Relaxed point defects in Na8Sn4O11 (P1)

Each is one defect in a periodic cell, named by the atoms that it adds and removes. Nearby atoms may have rearranged, and its site needn't be the most stable one. Unless it was free, the lattice is the bulk crystal's, which may come from another functional.

One interstitial O atom (Na32O45Sn16, charge +4), loosely relaxed in r2SCAN:
93
Lattice="-5.4642 2.8368 -9.2313 1.8671 -11.4081 -0.0091 -10.0817 -5.7025 -0.0085" pbc="T T T"
Na -3.629 -8.57 -9.154
Na -4.567 -2.869 -9.138
O -7.176 -7.002 -8.974
O -8.109 -1.292 -8.971
O -11.727 -12.707 -8.906
O -12.653 -6.998 -8.911
Sn -9.984 -11.617 -8.481
Sn -10.917 -5.908 -8.475
Sn -5.451 -5.946 -8.46
Sn -6.382 -0.242 -8.45
O -8.255 -10.468 -8.257
O -9.186 -4.761 -8.261
O -3.706 -4.784 -8.271
O -4.626 0.918 -8.258
Na -11.977 -9.017 -7.72
Na -6.425 -9.033 -7.694
Na -12.896 -3.318 -7.716
Na -7.334 -3.348 -7.673
O -4.725 -7.517 -7.263
O -5.648 -1.819 -7.262
O -10.229 -7.465 -7.233
O -11.157 -1.762 -7.224
Na -8.165 -6.464 -7.007
Na -9.078 -0.743 -6.998
Na -3.651 -0.725 -6.956
Na -2.732 -6.375 -6.921
O -5.233 -11.011 -6.563
O -6.212 -5.327 -6.571
O -10.683 -10.947 -6.542
O -11.622 -5.242 -6.536
Na -9.104 -9.277 -6.365
Na -10.022 -3.563 -6.378
Na -3.601 -9.372 -6.309
Na -4.494 -3.798 -6.197
O -7.202 -8.081 -5.551
O -1.769 -8.107 -5.575
O -2.707 -2.396 -5.593
Sn -10.231 -12.628 -5.488
Sn -11.17 -6.937 -5.473
O -8.123 -2.347 -5.538
Sn -5.433 -6.879 -5.414
Sn -6.323 -1.192 -5.377
O -3.711 -5.837 -4.864
Na -10.818 -15.589 -4.561
Na -6.124 -9.929 -4.646
Na -1.911 -4.298 -4.589
Na -7.109 -4.242 -4.631
O -8.943 -13.827 -4.452
O -9.869 -8.125 -4.445
O -4.473 -8.419 -4.346
O -5.442 -2.804 -4.301
Sn -2.761 -7.373 -3.814
Sn -3.754 -1.646 -3.815
Sn -7.119 -13.263 -3.735
O -11.013 -11.897 -3.726
O -5.598 -11.898 -3.674
Sn -8.055 -7.578 -3.732
O -11.926 -6.155 -3.731
O -6.529 -6.219 -3.7
Na -4.599 -4.762 -2.994
Na -3.692 -10.468 -2.939
Na -9.208 -10.642 -2.793
Na -10.111 -4.954 -2.76
O -1.974 -8.932 -2.672
O -2.927 -3.177 -2.671
O -7.46 -9.122 -2.603
O -8.406 -3.41 -2.598
Na -10.029 -13.541 -2.309
Na -5.427 -7.854 -2.272
Na -10.97 -7.848 -2.328
Na -6.374 -2.167 -2.254
O -7.971 -12.505 -2.013
O -8.89 -6.803 -2.011
O -3.432 -6.723 -1.961
O -2.536 -12.404 -1.928
Na -0.817 -10.917 -1.559
Na -1.747 -5.203 -1.552
Na -6.298 -10.942 -1.53
Na -7.209 -5.236 -1.533
O -9.025 -15.195 -0.944
O -9.953 -9.485 -0.938
O -4.44 -9.46 -0.934
O -5.373 -3.761 -0.92
Sn -2.694 -8.299 -0.769
Sn -3.629 -2.585 -0.768
Sn -7.293 -14.054 -0.712
Sn -8.219 -8.347 -0.714
O -5.564 -12.962 -0.275
O -6.487 -7.254 -0.279
O -0.958 -7.249 -0.28
O -1.885 -1.539 -0.269
Na -4.523 -5.692 -0.064
Na -3.612 -11.397 -0.045

Na in place of one Sn atom (Na33O44Sn15, charge +1), loosely relaxed in r2SCAN:
92
Lattice="-5.4642 2.8368 -9.2313 1.8671 -11.4081 -0.0091 -10.0817 -5.7025 -0.0085" pbc="T T T"
Na -9.136 -8.599 -9.23
Na -10.051 -2.843 -9.225
O -12.686 -6.988 -8.967
O -8.084 -1.3 -8.953
O -11.759 -12.736 -8.932
O -7.157 -7 -8.902
Sn -5.417 -5.926 -8.465
Sn -9.983 -11.668 -8.375
Sn -10.956 -5.924 -8.447
Sn -6.368 -0.226 -8.445
O -8.22 -10.454 -8.274
O -14.703 -4.772 -8.263
O -9.196 -4.768 -8.259
O -3.695 -4.775 -8.235
Na -11.901 -9.056 -7.689
Na -6.439 -9.069 -7.707
Na -7.37 -3.262 -7.676
Na -12.836 -3.269 -7.615
O -11.035 -1.836 -7.413
O -10.218 -7.492 -7.271
O -5.627 -1.788 -7.274
O -4.711 -7.478 -7.215
Na -13.667 -6.403 -6.957
Na -8.23 -6.404 -6.961
Na -9.096 -0.768 -6.964
Na -12.647 -12.202 -6.923
O -10.793 -10.847 -6.702
O -5.276 -10.959 -6.591
O -11.644 -5.287 -6.553
O -6.141 -5.286 -6.538
Na -9.146 -9.356 -6.369
Na -4.525 -3.588 -6.354
Na -3.622 -9.373 -6.31
Na -10.073 -3.537 -6.317
O -7.283 -8.138 -5.618
O -12.7 -8.042 -5.575
O -1.891 -8.233 -5.518
Sn -5.661 -6.964 -5.46
O -8.017 -2.293 -5.514
Na -10.106 -12.648 -5.439
Sn -10.943 -6.91 -5.363
Sn -6.257 -1.083 -5.335
Na -11.667 -9.998 -4.742
Na -12.532 -4.152 -4.642
Na -7.113 -4.209 -4.601
Na -6.222 -9.873 -4.547
O -4.45 -8.168 -4.364
O -8.824 -14.182 -4.265
O -10.004 -8.566 -4.328
O -5.307 -2.892 -4.302
Sn -2.536 -7.553 -3.753
Sn -8.361 -7.347 -3.841
Sn -3.642 -1.773 -3.806
Sn -7.146 -13.301 -3.723
O -6.45 -6.187 -3.73
O -1.95 -0.493 -3.663
O -5.671 -11.861 -3.626
O -1.129 -6.143 -3.544
Na -3.655 -10.599 -2.855
Na -9.331 -10.472 -2.948
Na -10.135 -4.789 -2.92
Na -4.639 -4.784 -2.892
O -7.54 -8.907 -2.696
O -2.902 -3.277 -2.613
O -1.942 -9.081 -2.549
O -8.306 -3.377 -2.543
Na -9.99 -13.521 -2.338
Na -5.491 -7.817 -2.301
Na -6.352 -2.176 -2.262
Na -0.916 -2.166 -2.284
O -7.985 -12.49 -1.97
O -2.505 -12.442 -1.979
O -3.457 -6.818 -1.988
O -8.986 -6.711 -1.924
Na -1.803 -5.208 -1.573
Na -6.341 -10.939 -1.539
Na -0.794 -10.942 -1.546
Na -7.226 -5.219 -1.51
O -5.375 -3.747 -0.95
O -9.015 -15.173 -0.922
O -9.959 -9.465 -0.939
O -4.459 -9.481 -0.927
Sn -8.23 -8.295 -0.767
Sn -7.242 -14.039 -0.702
Sn -2.717 -8.324 -0.718
Sn -3.65 -2.614 -0.736
O -5.528 -12.965 -0.314
O -6.486 -7.251 -0.273
O -1.896 -1.541 -0.277
O -0.976 -7.253 -0.246
Na -9.138 -11.392 -0.024
Na -10.045 -5.701 -0.009

Na in place of one Sn atom (Na33O44Sn15, charge -1), loosely relaxed in r2SCAN:
92
Lattice="-5.4642 2.8368 -9.2313 1.8671 -11.4081 -0.0091 -10.0817 -5.7025 -0.0085" pbc="T T T"
Na -3.589 -8.557 -9.209
O -12.696 -7.009 -8.952
O -7.192 -7.006 -8.953
O -8.1 -1.304 -8.967
O -11.762 -12.728 -8.933
Sn -6.383 -0.244 -8.451
Sn -9.993 -11.657 -8.382
Sn -10.952 -5.929 -8.443
Sn -5.45 -5.941 -8.444
O -8.215 -10.442 -8.27
O -9.199 -4.767 -8.265
O -3.694 -4.767 -8.252
O -4.637 0.913 -8.26
Na -11.887 -9.037 -7.669
Na -6.416 -9.014 -7.661
Na -7.347 -3.33 -7.656
Na -12.861 -3.276 -7.591
O -11.042 -1.832 -7.422
O -10.201 -7.485 -7.283
O -4.716 -7.507 -7.296
O -5.626 -1.808 -7.276
Na -9.101 -0.79 -6.983
Na -12.68 -12.172 -6.9
Na -13.659 -6.417 -6.944
Na -8.154 -6.425 -6.949
O -10.773 -10.83 -6.703
O -5.299 -10.995 -6.613
O -11.688 -5.26 -6.595
O -6.214 -5.246 -6.623
Na -9.135 -9.317 -6.37
Na -3.67 -9.376 -6.29
Na -4.511 -3.672 -6.305
Na -10.093 -3.559 -6.343
O -1.907 -8.238 -5.557
O -12.628 -7.996 -5.542
O -7.128 -8.003 -5.549
O -8.027 -2.321 -5.531
Na -10.144 -12.653 -5.436
Sn -10.847 -6.805 -5.329
Sn -5.315 -6.797 -5.308
Sn -6.262 -1.097 -5.336
Na -11.678 -9.992 -4.711
Na -10.721 -15.529 -4.621
Na -6.215 -9.872 -4.591
Na -7.099 -4.249 -4.642
O -8.824 -14.192 -4.286
O -9.892 -8.605 -4.308
O -5.317 -2.863 -4.297
O -4.458 -8.558 -4.226
Sn -2.673 -7.487 -3.83
Sn -8.227 -7.442 -3.825
Sn -3.63 -1.734 -3.809
Sn -7.145 -13.313 -3.734
O -5.684 -11.874 -3.642
O -6.581 -6.181 -3.592
O -1.976 -0.447 -3.615
O -1.136 -6.165 -3.536
Na -3.692 -10.455 -2.954
Na -9.334 -10.515 -2.942
Na -10.133 -4.803 -2.922
Na -4.613 -4.798 -2.943
O -7.508 -9.003 -2.636
O -1.948 -9.005 -2.587
O -2.898 -3.247 -2.615
O -8.312 -3.379 -2.544
Na -10.036 -13.513 -2.364
Na -5.49 -7.855 -2.293
Na -6.358 -2.162 -2.271
Na -0.897 -2.167 -2.303
O -7.994 -12.489 -1.991
O -2.526 -12.421 -1.976
O -8.987 -6.759 -1.951
O -3.505 -6.78 -1.948
Na -6.338 -10.925 -1.558
Na -0.823 -10.897 -1.566
Na -1.811 -5.231 -1.578
Na -7.239 -5.233 -1.515
O -5.376 -3.728 -0.953
O -9.021 -15.162 -0.941
O -4.472 -9.478 -0.921
O 0.112 -3.785 -0.927
Sn -8.233 -8.32 -0.76
Sn -2.718 -8.305 -0.76
Sn -7.262 -14.034 -0.704
Sn -3.648 -2.593 -0.747
O -5.538 -12.959 -0.322
O -6.506 -7.259 -0.267
O -0.971 -7.25 -0.271
O -1.896 -1.541 -0.275
Na -3.658 -11.415 -0.021
Na -4.597 -5.686 -0.022
Na 0.918 -5.717 -0.009

Na in place of one Sn atom (Na33O44Sn15, charge -3), loosely relaxed in r2SCAN:
92
Lattice="-5.4642 2.8368 -9.2313 1.8671 -11.4081 -0.0091 -10.0817 -5.7025 -0.0085" pbc="T T T"
Na -13.657 -14.254 -9.23
Na -4.534 -2.881 -9.224
O -11.782 -12.7 -8.992
O -12.678 -7.008 -8.953
O -8.094 -1.293 -8.975
O -7.19 -7.013 -8.949
Sn -10.01 -11.66 -8.399
Sn -5.436 -5.95 -8.437
Sn -10.942 -5.94 -8.434
Sn -6.364 -0.255 -8.431
O -8.211 -10.459 -8.272
O -14.695 -4.79 -8.265
O -9.193 -4.775 -8.256
O -3.692 -4.793 -8.217
Na -11.885 -9.055 -7.662
Na -6.415 -9.032 -7.647
Na -12.852 -3.283 -7.591
Na -7.337 -3.34 -7.637
O -11.065 -1.85 -7.459
O -10.17 -7.509 -7.284
O -4.718 -7.533 -7.287
O -5.577 -1.82 -7.278
Na -12.681 -12.182 -6.928
Na -13.645 -6.436 -6.923
Na -8.144 -6.445 -6.936
Na -9.124 -0.777 -6.937
O -10.793 -10.857 -6.708
O -5.222 -11.034 -6.585
O -11.666 -5.293 -6.588
O -6.222 -5.267 -6.621
Na -9.106 -9.411 -6.316
Na -3.676 -9.393 -6.271
Na -4.505 -3.706 -6.289
Na -10.083 -3.554 -6.294
O -1.921 -8.245 -5.568
O -12.579 -8.034 -5.567
O -8.01 -2.375 -5.624
O -7.109 -8.023 -5.533
Na -10.11 -12.675 -5.413
Sn -10.836 -6.849 -5.313
Sn -5.33 -6.794 -5.307
Sn -6.322 -1.228 -5.316
Na -11.673 -10 -4.712
Na -10.757 -15.587 -4.624
Na -6.235 -9.972 -4.554
Na -7.24 -4.183 -4.538
O -9.893 -8.621 -4.292
O -5.346 -2.91 -4.319
O -8.927 -14.398 -4.244
O -4.468 -8.555 -4.219
Sn -7.472 -12.963 -3.932
Sn -3.671 -1.625 -3.871
Sn -2.68 -7.504 -3.829
Sn -8.237 -7.419 -3.833
O -5.314 -11.858 -3.625
O -11.952 -6.175 -3.61
O -6.579 -6.154 -3.586
O -1.175 -6.171 -3.536
Na -9.259 -10.56 -2.987
Na -3.66 -10.479 -2.951
Na -10.116 -4.712 -2.954
Na -4.62 -4.745 -2.978
O -2.924 -3.192 -2.655
O -8.423 -3.141 -2.654
O -7.494 -8.964 -2.625
O -1.958 -9.01 -2.575
Na -10.036 -13.538 -2.371
Na -4.537 -13.537 -2.309
Na -5.491 -7.848 -2.292
Na -0.901 -2.166 -2.304
O -2.506 -12.394 -1.923
O -3.512 -6.776 -1.933
O -8.98 -6.745 -1.933
O -8.093 -12.396 -1.807
Na -6.308 -10.958 -1.601
Na -0.784 -10.896 -1.575
Na -7.262 -5.175 -1.552
Na -1.799 -5.224 -1.583
O -5.38 -3.721 -0.975
O -4.469 -9.475 -0.914
O 1.039 -9.47 -0.914
O 0.121 -3.775 -0.923
Sn -7.277 -13.977 -0.785
Sn -8.215 -8.313 -0.762
Sn -2.713 -8.307 -0.756
Sn -3.646 -2.578 -0.774
O -5.519 -12.942 -0.301
O -6.488 -7.256 -0.256
O -0.98 -7.252 -0.259
O -1.877 -1.549 -0.249
Na -3.654 -11.425 -0.025
Na -4.594 -5.68 -0.024

Na in place of one Sn atom (Na33O44Sn15, charge -2, atomic moments summing to 0.6 μB), loosely relaxed in r2SCAN:
92
Lattice="-5.4642 2.8368 -9.2313 1.8671 -11.4081 -0.0091 -10.0817 -5.7025 -0.0085" pbc="T T T"
Na -13.668 -14.255 -9.225
O -11.773 -12.712 -8.967
O -12.689 -7.006 -8.95
O -7.192 -7.009 -8.953
O -8.101 -1.299 -8.964
Sn -9.998 -11.659 -8.39
Sn -10.948 -5.933 -8.439
Sn -5.446 -5.944 -8.441
Sn -6.375 -0.251 -8.442
O -8.212 -10.448 -8.274
O -9.197 -4.771 -8.26
O -4.627 0.914 -8.261
O -3.694 -4.78 -8.241
Na -11.886 -9.046 -7.666
Na -6.412 -9.025 -7.652
Na -12.86 -3.274 -7.594
Na -7.345 -3.327 -7.646
O -11.053 -1.843 -7.439
O -10.188 -7.496 -7.283
O -4.717 -7.518 -7.292
O -5.602 -1.816 -7.284
Na -12.679 -12.177 -6.913
Na -13.653 -6.427 -6.935
Na -8.147 -6.437 -6.945
Na -9.115 -0.774 -6.944
O -10.783 -10.845 -6.707
O -5.257 -11.01 -6.599
O -11.681 -5.274 -6.594
O -6.218 -5.254 -6.619
Na -9.115 -9.366 -6.344
Na -3.67 -9.384 -6.278
Na -4.508 -3.684 -6.303
Na -10.089 -3.557 -6.316
O -1.908 -8.24 -5.56
O -8.001 -2.333 -5.563
O -12.607 -8.014 -5.548
O -7.117 -8.014 -5.541
Na -10.106 -12.662 -5.414
Sn -10.843 -6.822 -5.323
Sn -5.322 -6.795 -5.307
Sn -6.271 -1.149 -5.317
Na -11.666 -10.002 -4.722
Na -10.733 -15.555 -4.622
Na -6.229 -9.928 -4.569
Na -7.163 -4.213 -4.596
O -8.864 -14.323 -4.251
O -9.893 -8.608 -4.302
O -5.318 -2.898 -4.304
O -4.464 -8.561 -4.223
Sn -7.286 -13.117 -3.832
Sn -2.678 -7.494 -3.83
Sn -8.23 -7.436 -3.828
Sn -3.651 -1.699 -3.834
O -5.502 -11.893 -3.603
O -6.586 -6.167 -3.591
O -1.943 -0.462 -3.612
O -1.156 -6.169 -3.535
Na -9.286 -10.542 -2.979
Na -3.697 -10.477 -2.952
Na -4.614 -4.782 -2.958
Na -10.126 -4.748 -2.942
O -7.498 -8.983 -2.627
O -1.959 -9.012 -2.584
O -8.376 -3.243 -2.607
O -2.907 -3.228 -2.629
Na -10.038 -13.526 -2.371
Na -5.492 -7.849 -2.291
Na -6.385 -2.155 -2.287
Na -0.9 -2.167 -2.304
O -2.521 -12.417 -1.959
O -8.039 -12.436 -1.904
O -3.51 -6.778 -1.94
O -8.985 -6.75 -1.947
Na -6.325 -10.936 -1.565
Na -0.813 -10.899 -1.574
Na -7.26 -5.187 -1.551
Na -1.807 -5.222 -1.583
O -5.38 -3.728 -0.964
O -4.472 -9.477 -0.916
O 1.047 -9.462 -0.923
O 0.115 -3.777 -0.929
Sn -7.269 -14.002 -0.75
Sn -8.226 -8.316 -0.762
Sn -2.718 -8.306 -0.76
Sn -3.65 -2.59 -0.758
O -5.529 -12.954 -0.307
O -6.501 -7.256 -0.261
O -0.977 -7.251 -0.268
O -1.89 -1.546 -0.263
Na -3.658 -11.422 -0.023
Na -4.599 -5.683 -0.021
Na 0.924 -5.719 -0.015

Na in place of one O atom (Na33O43Sn16, charge +1), loosely relaxed in r2SCAN:
92
Lattice="-5.4642 2.8368 -9.2313 1.8671 -11.4081 -0.0091 -10.0817 -5.7025 -0.0085" pbc="T T T"
Na -5.475 2.808 -9.227
Na -10.057 -2.896 -9.134
O -12.691 -7.05 -8.953
O -7.182 -7.029 -8.979
O -11.734 -12.731 -8.94
O -8.111 -1.295 -8.935
Sn -10.006 -11.642 -8.451
Sn -5.453 -5.972 -8.47
Sn -6.366 -0.23 -8.453
Sn -10.941 -5.987 -8.439
O -13.767 -10.49 -8.285
O -8.242 -10.482 -8.258
O -14.693 -4.798 -8.264
O -9.196 -4.819 -8.22
Na -11.912 -9.042 -7.682
Na -6.379 -9.03 -7.655
Na -7.385 -3.33 -7.692
Na -12.824 -3.36 -7.65
O -10.198 -7.561 -7.278
O -4.693 -7.529 -7.323
O -11.077 -1.804 -7.253
O -5.649 -1.784 -7.288
Na -12.723 -12.216 -6.962
Na -8.154 -6.479 -6.957
Na -13.645 -6.473 -6.945
Na -9.051 -0.733 -6.942
O -10.769 -10.976 -6.659
O -6.264 -5.242 -6.694
O -5.218 -10.972 -6.581
O -11.7 -5.326 -6.592
Na -4.707 -3.6 -6.592
Na -9.013 -9.349 -6.355
Na -3.537 -9.338 -6.297
Na -10.007 -3.734 -6.303
O -11.613 -13.815 -5.626
O -12.589 -8.134 -5.482
O -7.087 -8.011 -5.532
O -8.052 -2.329 -5.545
Sn -9.925 -12.619 -5.397
Sn -5.347 -6.779 -5.36
Sn -10.815 -6.834 -5.326
Sn -6.28 -1.129 -5.339
Na -11.309 -9.969 -4.768
Na -6.098 -9.861 -4.599
Na -3.578 -4.382 -4.556
Na -7.128 -4.258 -4.647
Na -12.633 -4.233 -4.6
O -5.298 -2.917 -4.367
O -8.87 -14.331 -4.316
O -9.769 -8.649 -4.272
O -4.288 -8.497 -4.283
Sn -7.204 -13.266 -3.784
Sn -8.174 -7.464 -3.791
Sn -2.621 -7.344 -3.786
Sn -3.666 -1.656 -3.818
O -5.623 -11.909 -3.65
O -6.598 -6.171 -3.556
O -1.958 -0.493 -3.599
Na -9.017 -10.501 -2.93
Na -3.672 -10.438 -2.946
Na -10.119 -4.857 -2.932
O -7.403 -8.99 -2.598
O -1.94 -8.955 -2.61
Na -4.836 -5.012 -2.599
O -8.352 -3.343 -2.582
O -2.978 -3.303 -2.64
Na -9.994 -13.67 -2.311
Na -5.437 -7.889 -2.29
Na -6.37 -2.19 -2.298
Na -0.901 -2.211 -2.324
O -8.017 -12.495 -2.008
O -2.542 -12.458 -1.944
O -8.99 -6.798 -1.942
O -3.522 -6.745 -1.803
Na -6.279 -10.953 -1.554
Na -0.807 -10.946 -1.555
Na -7.339 -5.261 -1.514
Na -1.802 -5.231 -1.475
O -9.002 -15.199 -0.948
O -9.961 -9.503 -0.947
O -4.456 -9.504 -0.921
O -5.393 -3.78 -0.876
Sn -7.266 -14.048 -0.741
Sn -8.204 -8.337 -0.747
Sn -2.718 -8.319 -0.742
Sn -3.643 -2.613 -0.749
O -5.541 -12.97 -0.301
O -0.949 -7.255 -0.316
O -1.901 -1.559 -0.284
O -6.474 -7.279 -0.246
Na -9.127 -11.434 -0.095
Na -3.626 -11.42 -0.023

Na in place of one O atom (Na33O43Sn16, charge +3), loosely relaxed in r2SCAN:
92
Lattice="-5.4642 2.8368 -9.2313 1.8671 -11.4081 -0.0091 -10.0817 -5.7025 -0.0085" pbc="T T T"
Na -10.104 -2.893 -9.201
O -11.729 -12.775 -8.973
O -12.71 -7.035 -9.021
O -7.17 -7.023 -8.966
O -8.152 -1.251 -8.884
Sn -10.003 -11.668 -8.497
Sn -10.973 -5.967 -8.468
Sn -5.43 -5.975 -8.468
Sn -6.386 -0.228 -8.434
O -8.279 -10.483 -8.272
O -14.708 -4.812 -8.3
O -3.685 -4.824 -8.259
O -9.203 -4.821 -8.249
Na -11.952 -9.009 -7.814
Na -6.451 -9.077 -7.693
Na -12.839 -3.351 -7.673
Na -7.355 -3.397 -7.544
O -10.256 -7.547 -7.283
O -5.664 -1.818 -7.292
O -4.708 -7.524 -7.22
O -11.1 -1.8 -7.241
Na -12.722 -12.252 -7.007
Na -8.233 -6.486 -6.997
Na -13.689 -6.442 -6.998
Na -9.074 -0.728 -6.92
O -10.812 -11.002 -6.73
O -5.238 -10.958 -6.579
O -11.677 -5.318 -6.586
O -6.153 -5.34 -6.56
Na -9.159 -9.396 -6.358
Na -4.581 -3.62 -6.365
Na -3.539 -9.377 -6.303
Na -10.028 -3.702 -6.34
O -11.668 -13.762 -5.572
O -7.293 -8.166 -5.628
O -2.666 -2.309 -5.599
Sn -5.649 -7.009 -5.451
O -8.047 -2.352 -5.546
Sn -9.978 -12.567 -5.427
Sn -10.962 -6.915 -5.377
Sn -6.28 -1.114 -5.34
Na -11.936 -9.986 -5.17
Na -6.161 -9.899 -4.634
Na -7.11 -4.255 -4.591
Na -12.634 -4.199 -4.627
O -4.434 -8.31 -4.407
O -8.873 -14.28 -4.347
O -10.081 -8.645 -4.34
O -5.337 -2.894 -4.311
Sn -8.376 -7.386 -3.883
Sn -7.165 -13.342 -3.777
Sn -2.728 -7.273 -3.812
Sn -3.69 -1.726 -3.826
O -5.712 -11.886 -3.66
O -6.455 -6.237 -3.74
O -1.976 -0.479 -3.677
Na -8.679 -10.664 -3.041
Na -10.127 -4.835 -2.965
Na -3.666 -10.482 -2.948
Na -4.625 -4.791 -2.91
Na -1.012 -4.252 -2.902
O -7.502 -8.884 -2.713
O -1.998 -8.871 -2.686
O -8.339 -3.409 -2.587
O -2.908 -3.235 -2.619
Na -9.996 -13.692 -2.319
Na -5.491 -7.839 -2.302
Na -6.372 -2.187 -2.301
Na -0.948 -1.896 -2.223
O -8.015 -12.557 -2.01
O -2.539 -12.434 -1.972
O -8.987 -6.735 -1.951
O -3.508 -6.744 -1.83
Na -0.832 -10.931 -1.567
Na -7.236 -5.272 -1.577
Na -6.238 -11.013 -1.522
Na -1.869 -5.466 -1.041
O 0.068 -3.806 -0.989
O -4.468 -9.509 -0.945
O 1.061 -9.528 -0.925
O -5.374 -3.788 -0.934
Sn -8.236 -8.325 -0.804
Sn -2.74 -8.344 -0.755
Sn -7.266 -14.091 -0.749
Sn -3.657 -2.59 -0.744
O -5.555 -12.993 -0.334
O -6.497 -7.279 -0.273
O -0.958 -7.294 -0.257
O -1.917 -1.531 -0.25
Na -9.125 -11.417 -0.025
Na -3.637 -11.429 -0.026
Na -10.051 -5.732 -0.01

Na in place of one O atom (Na33O43Sn16, charge -1), loosely relaxed in r2SCAN:
92
Lattice="-5.4642 2.8368 -9.2313 1.8671 -11.4081 -0.0091 -10.0817 -5.7025 -0.0085" pbc="T T T"
Na -10.169 -2.888 -9.167
O -11.774 -12.71 -9.007
Na -14.472 -8.506 -9.018
O -12.71 -7.022 -8.968
O -7.215 -7.002 -9.005
O -8.166 -1.257 -8.885
Sn -10.063 -11.628 -8.458
Sn -10.972 -5.96 -8.452
Sn -5.473 -5.953 -8.487
Sn -6.384 -0.253 -8.423
O -8.288 -10.455 -8.253
O -3.711 -4.815 -8.251
O -4.633 0.894 -8.28
O -9.223 -4.799 -8.231
Na -11.923 -9.049 -7.669
Na -12.872 -3.337 -7.658
Na -7.339 -3.339 -7.688
Na -6.434 -9.026 -7.645
O -4.753 -7.541 -7.353
O -10.211 -7.535 -7.303
O -5.583 -1.819 -7.275
O -11.165 -1.762 -7.234
Na -12.784 -12.195 -6.992
Na -8.177 -6.469 -6.976
Na -13.654 -6.433 -6.922
Na -9.101 -0.727 -6.892
O -10.872 -10.921 -6.717
O -6.311 -5.225 -6.745
O -5.183 -11.005 -6.569
O -11.689 -5.307 -6.599
Na -9.161 -9.356 -6.402
Na -3.597 -9.319 -6.303
Na -4.552 -3.755 -6.27
Na -10.006 -3.668 -6.32
O -11.779 -13.866 -5.675
O -12.612 -8.056 -5.566
O -7.976 -2.377 -5.644
O -7.146 -8.04 -5.542
Sn -5.39 -6.743 -5.371
Sn -10.106 -12.633 -5.333
Sn -10.87 -6.867 -5.34
Sn -6.275 -1.218 -5.323
Na -11.769 -9.977 -4.701
Na -6.031 -9.916 -4.654
Na -12.704 -4.276 -4.673
Na -7.218 -4.208 -4.629
O -8.975 -14.387 -4.393
O -9.922 -8.658 -4.329
O -4.365 -8.509 -4.276
O -5.358 -2.921 -4.309
Sn -7.3 -13.012 -3.956
Sn -8.275 -7.391 -3.855
Sn -3.692 -1.654 -3.864
Sn -2.731 -7.318 -3.798
O -5.29 -11.863 -3.622
Na -8.715 -10.413 -3.641
O -6.672 -6.129 -3.582
O -1.9 -0.5 -3.603
Na -3.655 -10.442 -2.955
Na -10.101 -4.791 -3.015
Na -4.753 -4.769 -2.991
O -8.46 -3.173 -2.672
O -7.486 -8.934 -2.64
O -2.004 -8.944 -2.616
O -2.969 -3.237 -2.63
Na -9.986 -13.973 -2.439
Na -5.52 -7.844 -2.327
Na -6.413 -2.159 -2.31
Na -0.924 -2.212 -2.317
Na -10.16 -11.566 -1.973
O -2.539 -12.423 -1.922
O -9.042 -6.78 -1.944
O -8.164 -12.426 -1.837
O -3.65 -6.747 -1.768
Na -6.316 -10.96 -1.608
Na -7.317 -5.22 -1.566
Na -0.803 -10.977 -1.549
Na -2.265 -5.079 -1.518
O -4.508 -9.482 -0.929
O 1.055 -9.525 -0.933
O -5.405 -3.759 -0.903
O 0.066 -3.847 -0.921
Sn -7.31 -13.994 -0.8
Sn -8.251 -8.34 -0.787
Sn -2.764 -8.301 -0.766
Sn -3.684 -2.558 -0.74
O -0.97 -7.236 -0.399
O -5.567 -12.937 -0.32
O -6.532 -7.266 -0.255
O -1.911 -1.559 -0.251
Na -3.679 -11.406 -0.063
Na -0.02 -0.022 -0.011
